Relaxed crystal structures

Mg3(BO3)(OH)3 (P63/m), relaxed in r2SCAN:
{"group": "P6_3/m", "cell": {"a": 9.013, "c": 3.151}, "sites": [["Mg", "6h", 0.3766, 0.0333, 0.25], ["H", "6h", 0.1714, 0.1672, 0.25], ["B", "2c", "1/3", "2/3", 0.25], ["O", "6h", 0.1572, 0.6014, 0.25], ["O", "6h", 0.2921, 0.2063, 0.25]]}

Be2(BO3)F (R32), relaxed in r2SCAN:
{"group": "R32", "cell": {"a": 4.438, "c": 12.473}, "sites": [["B", "3a", 0, 0, 0], ["O", "9d", 0.3087, 0, 0], ["F", "3b", 0, 0, 0.5], ["Be", "6c", 0, 0, 0.3741]]}

Be15B2C7 (R3m), relaxed in r2SCAN:
{"group": "R3m", "cell": {"a": 6.125, "c": 14.956}, "sites": [["B", "3a", 0, 0, 0.005], ["B", "3a", 0, 0, 0.1224], ["C", "3a", 0, 0, 0.5011], ["C", "9b", 0.5001, 0.4999, 0.0012], ["C", "9b", 0.5055, 0.4945, 0.5], ["Be", "3a", 0, 0, 0.3754], ["Be", "3a", 0, 0, 0.6264], ["Be", "3a", 0, 0, 0.8788], ["Be", "9b", 0.499, 0.501, 0.1248], ["Be", "9b", 0.4991, 0.5009, 0.3748], ["Be", "9b", 0.5013, 0.4987, 0.6271], ["Be", "9b", 0.4997, 0.5003, 0.8769]]}

Be4BN (I41/amd), relaxed in r2SCAN:
{"group": "I4_1/amd", "origin": 1, "cell": {"a": 4.405, "c": 8.815}, "sites": [["B", "4a", 0, 0, 0], ["N", "4b", 0, 0, 0.5], ["Be", "16f", 0.2453, 0.25, 0.125]]}

Be6B2C3 (P-3m1), relaxed in r2SCAN:
{"group": "P-3m1", "cell": {"a": 3.042, "c": 9.185}, "sites": [["C", "1a", 0, 0, 0], ["C", "2d", "1/3", "2/3", 0.2705], ["B", "2d", "1/3", "2/3", 0.4639], ["Be", "2d", "1/3", "2/3", 0.0678], ["Be", "2c", 0, 0, 0.203], ["Be", "2d", "1/3", "2/3", 0.6588]]}

Be8BC3H (P4mm), relaxed in r2SCAN:
{"group": "P4mm", "cell": {"a": 4.459, "c": 4.354}, "sites": [["B", "1a", 0, 0, 0.98], ["H", "1a", 0, 0, 0.2549], ["C", "1b", 0.5, 0.5, -0.0186], ["C", "2c", 0.5, 0, 0.4804], ["Be", "4d", 0.2611, 0.2611, 0.2321], ["Be", "4d", 0.2532, 0.2532, 0.7332]]}

Be3B14 (R3m), relaxed in r2SCANh:
{"group": "R3m", "cell": {"a": 5.838, "c": 12.201}, "sites": [["Be", "9b", 0.1293, 0.8707, 0], ["B", "3a", 0, 0, 0.1239], ["B", "3a", 0, 0, 0.8879], ["B", "9b", 0.1106, 0.8894, 0.4041], ["B", "9b", 0.1653, 0.8347, 0.5433], ["B", "9b", 0.166, 0.834, 0.1535], ["B", "9b", 0.224, 0.776, 0.2947]]}

BeB7 (Cm), relaxed in r2SCAN:
{"group": "Cm", "cell": {"a": 8.647, "b": 5.853, "c": 5.224, "beta": 117.44}, "sites": [["Be", "4b", 0, 0.2, 0], ["B", "2a", 0.023, 0, 0.7604], ["B", "2a", 0.2213, 0, 0.0835], ["B", "2a", 0.4093, 0, 0.7128], ["B", "2a", 0.4217, 0, 0.0664], ["B", "2a", 0.6155, 0, 0.6934], ["B", "2a", 0.8139, 0, 0.9884], ["B", "4b", 0.0852, 0.343, 0.3864], ["B", "4b", 0.2461, 0.1583, 0.3897], ["B", "4b", 0.3586, 0.2528, 0.1965], ["B", "4b", 0.4708, 0.247, 0.5805]]}

Be5B12 (R3m), relaxed in r2SCANh:
{"group": "R3m", "cell": {"a": 6.123, "c": 11.812}, "sites": [["Be", "3a", 0, 0, 0], ["Be", "3a", 0, 0, 0.2609], ["Be", "9b", 0.1223, 0.8777, 0.1272], ["B", "9b", 0.1035, 0.8965, 0.5359], ["B", "9b", 0.1551, 0.8449, 0.6806], ["B", "9b", 0.1743, 0.8257, 0.29], ["B", "9b", 0.2292, 0.7708, 0.4341]]}

Be5B12 (P1), relaxed in r2SCANh:
{"group": "P1", "cell": {"a": 5.438, "b": 5.484, "c": 5.303, "alpha": 66.56, "beta": 66.51, "gamma": 65.62}, "sites": [["Be", "1a", 0.335, 0.009, 0.009], ["B", "1a", -0.0041, 0.324, 0.0144], ["B", "1a", -0.0114, 0.0198, 0.3358], ["B", "1a", 0.6727, 1.0352, 0.9953], ["Be", "1a", 0.9741, 0.6873, 0.994], ["B", "1a", 0.9834, 1.0298, 0.6725], ["B", "1a", 0.6823, 0.2106, 0.2049], ["B", "1a", 0.1797, 0.7095, 0.2054], ["B", "1a", 0.1863, 0.2099, 0.6959], ["B", "1a", 0.2882, 0.8256, 0.812], ["B", "1a", 0.804, 0.3276, 0.8119], ["B", "1a", 0.7966, 0.8327, 0.3127], ["B", "1a", 0.3859, 0.4101, 0.4055], ["B", "1a", 0.6129, 0.647, 0.6321], ["Be", "1a", 0.3399, 0.7784, 0.4346], ["Be", "1a", 0.7811, 0.4076, 0.3797], ["Be", "1a", 0.3848, 0.3874, 0.809]]}

Be7B26 (P1), relaxed in r2SCANh:
{"group": "P1", "cell": {"a": 8.865, "b": 8.89, "c": 8.954, "alpha": 38.31, "beta": 38.19, "gamma": 38.82}, "sites": [["Be", "1a", 0.843, 0.165, 0.165], ["B", "1a", 0.172, 0.8611, 0.1168], ["B", "1a", 0.1706, 0.1771, 0.81], ["B", "1a", 0.165, 0.8512, 0.8073], ["B", "1a", 0.8432, 0.1745, 0.8083], ["B", "1a", 0.8431, 0.8452, 0.1381], ["B", "1a", 0.3574, 0.8626, 0.8098], ["B", "1a", 0.8541, 0.3608, 0.8194], ["B", "1a", 0.8634, 0.8464, 0.3228], ["B", "1a", 0.6691, 0.1556, 0.1235], ["B", "1a", 0.1614, 0.672, 0.1171], ["B", "1a", 0.1583, 0.1679, 0.6253], ["B", "1a", 0.3427, 0.675, 0.6436], ["B", "1a", 0.6669, 0.3539, 0.6418], ["B", "1a", 0.6698, 0.6775, 0.3162], ["B", "1a", 0.663, 0.3636, 0.316], ["Be", "1a", 0.3316, 0.6763, 0.3103], ["B", "1a", 0.3484, 0.3426, 0.639], ["B", "1a", 0.8544, 0.3609, 0.3258], ["B", "1a", 0.3498, 0.8603, 0.3312], ["B", "1a", 0.35, 0.3578, 0.8306], ["B", "1a", 0.1579, 0.6606, 0.6404], ["B", "1a", 0.6606, 0.1666, 0.631], ["B", "1a", 0.6565, 0.6695, 0.1392], ["B", "1a", 0.2048, 0.2108, 0.1815], ["B", "1a", 0.3248, 0.3239, 0.2787], ["B", "1a", 0.7047, 0.7093, 0.6675], ["B", "1a", 0.8167, 0.8272, 0.7852], ["Be", "1a", 0.9977, 0.4082, 0.3701], ["Be", "1a", 0.4007, 1.006, 0.365], ["Be", "1a", 0.4071, 0.4021, 0.9655], ["Be", "1a", 0.4946, 0.9062, 0.8685], ["Be", "1a", 0.872, 0.5136, 0.8888]]}

Be9B40 (P1), relaxed in r2SCAN:
{"group": "P1", "cell": {"a": 5.881, "b": 5.849, "c": 12.187, "alpha": 89.48, "beta": 90.19, "gamma": 120.34}, "sites": [["B", "1a", 0.895, 0.105, 0.112], ["B", "1a", 0.8907, 0.7846, 0.1086], ["B", "1a", 0.209, 0.1056, 0.1128], ["B", "1a", 0.1044, 0.8937, 0.8883], ["B", "1a", 0.1078, 0.217, 0.8902], ["B", "1a", 0.7884, 0.8939, 0.8873], ["B", "1a", 0.169, 0.8341, 0.025], ["B", "1a", 0.1669, 0.3347, 0.0321], ["B", "1a", 0.6629, 0.8337, 0.0239], ["B", "1a", 0.8354, 0.1662, 0.973], ["B", "1a", 0.8336, 0.6698, 0.9714], ["B", "1a", 0.3295, 0.1666, 0.974], ["B", "1a", 0.5621, 0.4286, 0.4372], ["B", "1a", 0.5537, 0.1125, 0.4416], ["Be", "1a", 0.8937, 0.4401, 0.4433], ["B", "1a", 0.763, 0.21, 0.2176], ["B", "1a", 0.768, 0.5382, 0.2153], ["B", "1a", 0.446, 0.2117, 0.218], ["B", "1a", 0.829, 0.1536, 0.3553], ["B", "1a", 0.8288, 0.6561, 0.3547], ["B", "1a", 0.3267, 0.1567, 0.3559], ["B", "1a", 0.4961, 0.4888, 0.3007], ["B", "1a", 0.4938, -0.0118, 0.3037], ["B", "1a", 0.9911, 0.4873, 0.2966], ["B", "1a", 0.2364, 0.7881, 0.7842], ["B", "1a", 0.2298, 0.4622, 0.7816], ["B", "1a", 0.551, 0.7885, 0.7827], ["Be", "1a", 0.4369, 0.565, 0.5465], ["B", "1a", 0.4361, 0.8941, 0.5595], ["B", "1a", 0.1174, 0.5745, 0.5632], ["B", "1a", 0.5012, 0.5093, 0.6973], ["B", "1a", 0.5081, 1.019, 0.7017], ["B", "1a", -0.0002, 0.5079, 0.6991], ["B", "1a", 0.1732, 0.8457, 0.6468], ["B", "1a", 0.1667, 0.3459, 0.6439], ["B", "1a", 0.6616, 0.842, 0.6445], ["B", "1a", -0.0042, -0.0107, 0.3911], ["B", "1a", -0.0001, 0.007, 0.6279], ["Be", "1a", 0.8446, 0.1036, 0.5169], ["Be", "1a", 0.8671, 0.7183, 0.5214], ["Be", "1a", 0.2736, 0.144, 0.5182], ["B", "1a", 0.332, 0.6641, 0.0624], ["B", "1a", 0.3215, 0.644, 0.2769], ["Be", "1a", 0.193, 0.7834, 0.1809], ["Be", "1a", 0.5942, 0.7923, 0.1819], ["B", "1a", 0.6679, 0.3428, 0.7371], ["B", "1a", 0.66, 0.3223, 0.9485], ["Be", "1a", 0.5316, 0.4673, 0.8541], ["Be", "1a", 0.9331, 0.4698, 0.8556]]}

Be3B14 (P1), relaxed in r2SCANh:
{"group": "P1", "cell": {"a": 5.331, "b": 5.278, "c": 5.36, "alpha": 66.36, "beta": 65.26, "gamma": 67.86}, "sites": [["B", "1a", 0.324, 0.006, 0.006], ["B", "1a", 0.0192, 0.3065, 0.0061], ["B", "1a", 0.0094, -0.0126, 0.3322], ["B", "1a", 0.6774, 0.9692, 0.9974], ["B", "1a", 0.9809, 0.668, 0.9978], ["B", "1a", 0.992, 0.9755, 0.6801], ["B", "1a", 0.6963, 0.1659, 0.198], ["B", "1a", 0.1873, 0.6878, 0.1932], ["B", "1a", 0.1953, 0.1826, 0.6863], ["B", "1a", 0.3118, 0.8066, 0.809], ["B", "1a", 0.8186, 0.2845, 0.8097], ["B", "1a", 0.8013, 0.7878, 0.3175], ["B", "1a", 0.3775, 0.3656, 0.3609], ["B", "1a", 0.6129, 0.5929, 0.6394], ["Be", "1a", 0.6974, 0.4277, 0.3659], ["Be", "1a", 0.2836, 0.5906, 0.5827], ["Be", "1a", 0.4012, 0.3702, 0.0009]]}

Be7B40C (P1), relaxed in r2SCAN:
{"group": "P1", "cell": {"a": 5.844, "b": 5.824, "c": 12.041, "alpha": 90.38, "beta": 89.69, "gamma": 120.58}, "sites": [["B", "1a", 0.895, 0.105, 0.114], ["B", "1a", 0.89, 0.7826, 0.1123], ["B", "1a", 0.2091, 0.1048, 0.1148], ["B", "1a", 0.104, 0.8786, 0.8891], ["B", "1a", 0.1073, 0.2032, 0.8889], ["B", "1a", 0.7865, 0.8798, 0.8875], ["B", "1a", 0.1665, 0.8272, 0.0279], ["B", "1a", 0.1663, 0.3285, 0.0319], ["B", "1a", 0.6616, 0.8265, 0.0263], ["B", "1a", 0.834, 0.1574, 0.973], ["B", "1a", 0.831, 0.6593, 0.9737], ["B", "1a", 0.3292, 0.1575, 0.9746], ["B", "1a", 0.3286, 0.6573, 0.0656], ["B", "1a", 0.3227, 0.6477, 0.2813], ["Be", "1a", 0.1952, 0.7883, 0.1848], ["Be", "1a", 0.5931, 0.7885, 0.1843], ["B", "1a", 0.5589, 0.439, 0.4476], ["B", "1a", 0.5558, 0.1148, 0.4439], ["B", "1a", 0.8766, 0.442, 0.4468], ["B", "1a", 0.765, 0.2154, 0.2202], ["B", "1a", 0.7674, 0.5394, 0.2218], ["B", "1a", 0.4451, 0.2133, 0.2214], ["B", "1a", 0.83, 0.1636, 0.3587], ["B", "1a", 0.8279, 0.6619, 0.3644], ["B", "1a", 0.3276, 0.162, 0.3612], ["B", "1a", 0.4954, 0.4914, 0.3071], ["B", "1a", 0.4945, -0.0062, 0.3055], ["B", "1a", 0.9921, 0.4939, 0.3061], ["B", "1a", -0.0094, -0.0076, 0.3919], ["C", "1a", 0.9849, 0.0063, 0.6042], ["Be", "1a", 0.8524, 0.1382, 0.5201], ["Be", "1a", 0.2584, 0.1097, 0.5202], ["B", "1a", 0.2355, 0.7673, 0.7839], ["B", "1a", 0.2272, 0.4473, 0.7796], ["B", "1a", 0.5504, 0.7733, 0.7806], ["B", "1a", 0.4324, 0.5474, 0.5544], ["B", "1a", 0.4359, 0.8761, 0.5559], ["B", "1a", 0.1142, 0.5464, 0.5554], ["B", "1a", 0.5037, 0.494, 0.6931], ["B", "1a", 0.5002, -0.0043, 0.6996], ["B", "1a", 0.9973, 0.4895, 0.6959], ["Be", "1a", 0.1407, 0.8337, 0.6438], ["B", "1a", 0.1587, 0.3244, 0.6404], ["B", "1a", 0.6696, 0.8326, 0.6391], ["B", "1a", 0.6649, 0.3239, 0.7336], ["B", "1a", 0.6595, 0.3133, 0.9486], ["Be", "1a", 0.5307, 0.4554, 0.8522], ["Be", "1a", 0.9322, 0.4585, 0.8528]]}
